Relaxed structures from a DFT study of the aqueous cleavage of the Hf-O bond of Hf(OH)3-OHf(OH)3 (a cluster model of HfO2) by acid hydrolysis with H3O⁺; 1 further explicit water, hydrolysis

They can include metastable forms and fragments. Learned potentials proposed many of the starting structures.

The reactants' complex (11 H, 2 Hf and 9 O atoms, charge +1, singlet), relaxed in B3LYP-D4 in a continuum of water:
22
pbc="F F F"
O -2.271 3.248 -1.68
Hf -1.406 1.5 -1.298
O -2.617 -0.034 -0.797
O -0.197 0.774 -2.738
O -0.223 1.451 0.25
Hf 0.845 -0.017 1.086
O 0.224 0.072 2.979
O 2.626 0.824 1.404
O 1.838 -2.072 1.345
O 1.407 -0.576 -1.06
O -0.881 -1.472 0.623
H -2.191 4.098 -1.227
H -3.366 -0.367 -1.312
H 0.134 1.256 -3.508
H -0.669 -0.022 3.336
H 3.345 0.977 0.777
H 2.553 -2.143 1.998
H 1.29 -2.868 1.447
H 1.555 -1.503 -1.306
H 0.911 -0.139 -1.809
H -1.633 -1.06 0.104
H -1.276 -1.926 1.384

The products' complex (11 H, 2 Hf and 9 O atoms, charge +1, singlet), relaxed in B3LYP-D4 in a continuum of water:
22
pbc="F F F"
O 1.07 1.558 1.467
Hf 2.331 0.27 0.548
O 4.219 0.517 1.073
O 1.988 0.57 -1.405
O 1.622 -1.524 0.931
Hf -1.845 -0.608 -0.354
O -3.283 -0.45 -1.71
O -0.602 0.672 -1.703
O -2.802 -1.462 1.117
O -0.547 -2.089 -0.735
O -1.407 1.079 0.987
H 1.309 2.459 1.732
H 4.846 -0.131 1.426
H 2.595 0.896 -2.085
H -4.203 -0.695 -1.532
H -0.873 1.592 -1.851
H -3.207 -1.636 1.972
H 0.865 -1.848 0.387
H 0.408 0.661 -1.666
H -0.181 -2.223 -1.621
H -0.432 1.327 1.181
H -1.87 1.063 1.84
